Relaxed structures: SnP

In SnP, a fraction x of the P atoms was replaced by As. Every composition used one cell of 12 atoms with 6 of these sites, and the atoms and the lattice relaxed.

SnP (C2/m), relaxed in SCAN+rVV10 (VASP):
{"group": "C2/m", "cell": {"a": 16.094, "b": 3.936, "c": 9.777, "beta": 97.81}, "sites": [["P", "4i", 0.0328, 0, 0.3418], ["P", "4i", 0.1404, 0.5, 0.7014], ["P", "4i", 0.1671, 0.5, 0.0437], ["Sn", "4i", 0.0745, 0, 0.0966], ["Sn", "4i", 0.1238, 0.5, 0.4381], ["Sn", "4i", 0.2419, 0, 0.722]]}

Sn6AsP5 (Cm), relaxed in rVV10 (our DFT code):
{"group": "Cm", "cell": {"a": 16.321, "b": 4.042, "c": 9.96, "beta": 97.48}, "sites": [["As", "2a", 0.4736, 0.5, 0.6583], ["P", "2a", 0.0337, 0, 0.3457], ["P", "2a", 0.1407, 0.5, 0.7018], ["P", "2a", 0.1648, 0.5, 0.0413], ["P", "2a", 0.3299, 0, 0.9596], ["P", "2a", 0.3595, 0, 0.2938], ["Sn", "2a", 0.0735, 0, 0.0988], ["Sn", "2a", 0.1252, 0.5, 0.4383], ["Sn", "2a", 0.242, 0, 0.7232], ["Sn", "2a", 0.2586, 0.5, 0.2725], ["Sn", "2a", 0.3756, 0, 0.5574], ["Sn", "2a", 0.4228, 0.5, 0.9093]]}

Sn6AsP5 (Cm), relaxed in SCAN+rVV10 (VASP):
{"group": "Cm", "cell": {"a": 16.162, "b": 3.96, "c": 9.827, "beta": 97.82}, "sites": [["As", "2a", 0.4725, 0.5, 0.6566], ["P", "2a", 0.0345, 0, 0.3461], ["P", "2a", 0.1423, 0.5, 0.7006], ["P", "2a", 0.164, 0.5, 0.0438], ["P", "2a", 0.3318, 0, 0.9566], ["P", "2a", 0.3576, 0, 0.2963], ["Sn", "2a", 0.0729, 0, 0.0993], ["Sn", "2a", 0.1255, 0.5, 0.4386], ["Sn", "2a", 0.2431, 0, 0.7219], ["Sn", "2a", 0.257, 0.5, 0.275], ["Sn", "2a", 0.3747, 0, 0.5584], ["Sn", "2a", 0.4242, 0.5, 0.9069]]}

Sn3As2P (C2/m), relaxed in rVV10 (our DFT code):
{"group": "C2/m", "cell": {"a": 16.476, "b": 4.13, "c": 10.149, "beta": 97.9}, "sites": [["As", "4i", 0.0274, 0, 0.3424], ["As", "4i", 0.1701, 0.5, 0.0358], ["P", "4i", 0.142, 0.5, 0.696], ["Sn", "4i", 0.0743, 0, 0.094], ["Sn", "4i", 0.1244, 0.5, 0.4374], ["Sn", "4i", 0.2408, 0, 0.7199]]}

Sn3As2P (C2/m), relaxed in SCAN+rVV10 (VASP):
{"group": "C2/m", "cell": {"a": 16.396, "b": 4.029, "c": 9.998, "beta": 98.45}, "sites": [["As", "4i", 0.0283, 0, 0.3424], ["As", "4i", 0.1681, 0.5, 0.0381], ["P", "4i", 0.1459, 0.5, 0.6946], ["Sn", "4i", 0.0733, 0, 0.0947], ["Sn", "4i", 0.1247, 0.5, 0.4369], ["Sn", "4i", 0.244, 0, 0.7182]]}

Sn6As5P (Cm), relaxed in rVV10 (our DFT code):
{"group": "Cm", "cell": {"a": 16.552, "b": 4.158, "c": 10.18, "beta": 97.69}, "sites": [["As", "2a", 0.029, 0, 0.3449], ["As", "2a", 0.1666, 0.5, 0.0345], ["As", "2a", 0.3283, 0, 0.9637], ["As", "2a", 0.3623, 0, 0.2963], ["As", "2a", 0.4729, 0.5, 0.6625], ["P", "2a", 0.1433, 0.5, 0.6958], ["Sn", "2a", 0.0724, 0, 0.0949], ["Sn", "2a", 0.1253, 0.5, 0.4382], ["Sn", "2a", 0.2413, 0, 0.7188], ["Sn", "2a", 0.2568, 0.5, 0.2764], ["Sn", "2a", 0.3776, 0, 0.5655], ["Sn", "2a", 0.4242, 0.5, 0.9086]]}

Sn6As5P (Cm), relaxed in SCAN+rVV10 (VASP):
{"group": "Cm", "cell": {"a": 16.37, "b": 4.06, "c": 10.014, "beta": 98.02}, "sites": [["As", "2a", 0.0292, 0, 0.3454], ["As", "2a", 0.1655, 0.5, 0.0371], ["As", "2a", 0.3298, 0, 0.9619], ["As", "2a", 0.36, 0, 0.2979], ["As", "2a", 0.4717, 0.5, 0.6617], ["P", "2a", 0.1458, 0.5, 0.6944], ["Sn", "2a", 0.0719, 0, 0.0962], ["Sn", "2a", 0.1254, 0.5, 0.4371], ["Sn", "2a", 0.2435, 0, 0.7178], ["Sn", "2a", 0.2553, 0.5, 0.2776], ["Sn", "2a", 0.3767, 0, 0.5652], ["Sn", "2a", 0.4252, 0.5, 0.9077]]}

SnAs (C2/m), relaxed in rVV10 (our DFT code):
{"group": "C2/m", "cell": {"a": 16.611, "b": 4.185, "c": 10.209, "beta": 97.46}, "sites": [["As", "4i", 0.0285, 0, 0.34], ["As", "4i", 0.1388, 0.5, 0.7037], ["As", "4i", 0.1683, 0.5, 0.0349], ["Sn", "4i", 0.074, 0, 0.0923], ["Sn", "4i", 0.1232, 0.5, 0.4353], ["Sn", "4i", 0.2435, 0, 0.7227]]}

SnAs (C2/m), relaxed in SCAN+rVV10 (VASP):
{"group": "C2/m", "cell": {"a": 16.406, "b": 4.083, "c": 10.018, "beta": 97.5}, "sites": [["As", "4i", 0.0301, 0, 0.3422], ["As", "4i", 0.1405, 0.5, 0.7036], ["As", "4i", 0.167, 0.5, 0.0365], ["Sn", "4i", 0.0731, 0, 0.0934], ["Sn", "4i", 0.1247, 0.5, 0.4361], ["Sn", "4i", 0.2445, 0, 0.7228]]}
